Relaxed structures from a DFT study of the gas-phase silylation Mo((CH3)3CN)2(N(CH3)2)2 + Si2H6 → Mo((CH3)3CN)2(N(CH3)2)(SiH3) + SiH3N(CH3)2

They can include metastable forms and fragments. Learned potentials proposed many of the starting structures.

A free molecule (10 C, 27 H, 1 Mo, 3 N and 1 Si atoms, singlet), relaxed in ωB97X-D3(BJ):
42
pbc="F F F"
Mo 0.071 -0.847 -0.511
C -2.28 1.897 0.444
H -2.437 1.944 -0.644
H -1.28 2.301 0.662
H -3.032 2.535 0.936
C -2.387 0.449 0.938
C -3.78 -0.119 0.63
H -4.562 0.47 1.134
H -3.969 -0.098 -0.455
H -3.852 -1.163 0.972
C -2.093 0.367 2.442
H -2.827 0.961 3.01
H -1.085 0.754 2.656
H -2.143 -0.676 2.788
N -1.407 -0.363 0.25
C 1.901 1.758 1.509
H 2.129 0.919 2.185
H 0.836 2.009 1.618
H 2.502 2.629 1.816
C 2.21 1.372 0.056
C 3.695 1.017 -0.1
H 3.908 0.712 -1.137
H 3.961 0.182 0.567
H 4.334 1.879 0.149
C 1.828 2.512 -0.898
H 2.422 3.415 -0.68
H 2.012 2.216 -1.942
H 0.76 2.756 -0.795
N 1.421 0.212 -0.295
C 1.792 -3.295 -0.718
H 2.108 -3.844 0.189
H 2.513 -2.489 -0.91
H 1.82 -4 -1.568
N 0.452 -2.748 -0.555
C -0.543 -3.773 -0.278
H -1.535 -3.318 -0.149
H -0.597 -4.495 -1.113
H -0.29 -4.335 0.641
Si -0.541 -0.057 -2.82
H -1.731 -0.778 -3.364
H -0.871 1.397 -2.855
H 0.564 -0.267 -3.803

The products' complex (12 C, 36 H, 1 Mo, 4 N and 2 Si atoms, singlet), relaxed in ωB97X-D3(BJ):
55
pbc="F F F"
Mo 0.145 -0.099 -0.36
C 2.44 1.219 2.613
H 3.296 0.698 2.156
H 2.825 1.951 3.34
H 1.828 0.479 3.153
C 1.601 1.924 1.537
C 0.39 2.617 2.17
H 0.711 3.382 2.896
H -0.24 1.881 2.691
H -0.216 3.104 1.392
C 2.459 2.934 0.762
H 3.319 2.429 0.296
H 2.834 3.722 1.436
H 1.865 3.41 -0.033
N 1.159 0.909 0.608
C -3.139 1.73 0.39
H -2.406 2.342 0.934
H -4.147 1.97 0.763
H -3.091 1.998 -0.676
C -2.844 0.239 0.584
C -2.885 -0.13 2.073
H -2.153 0.469 2.636
H -3.888 0.059 2.489
H -2.646 -1.195 2.215
C -3.842 -0.614 -0.212
H -3.784 -0.365 -1.282
H -3.611 -1.685 -0.096
H -4.872 -0.439 0.136
N -1.516 -0.041 0.085
C 2.153 -2.251 0.67
H 2.453 -3.311 0.755
H 2.881 -1.73 0.037
H 2.176 -1.787 1.667
N 0.794 -2.157 0.102
C -0.138 -2.798 1.052
H -0.17 -2.218 1.987
H 0.184 -3.829 1.271
H -1.147 -2.825 0.621
C 2.19 -0.693 -2.534
H 2.609 -1.373 -3.297
H 2.228 0.338 -2.916
H 2.836 -0.743 -1.647
N 0.809 -1.08 -2.207
C 0 -0.956 -3.423
H 0.289 -1.737 -4.152
H 0.146 0.024 -3.904
H -1.066 -1.077 -3.19
Si 0.689 -2.986 -1.569
H -0.738 -3.043 -1.993
H 0.8 -4.353 -0.89
H 1.727 -3.289 -2.616
Si -0.254 1.886 -1.87
H -0.55 3.132 -1.104
H -1.406 1.726 -2.809
H 0.916 2.232 -2.735
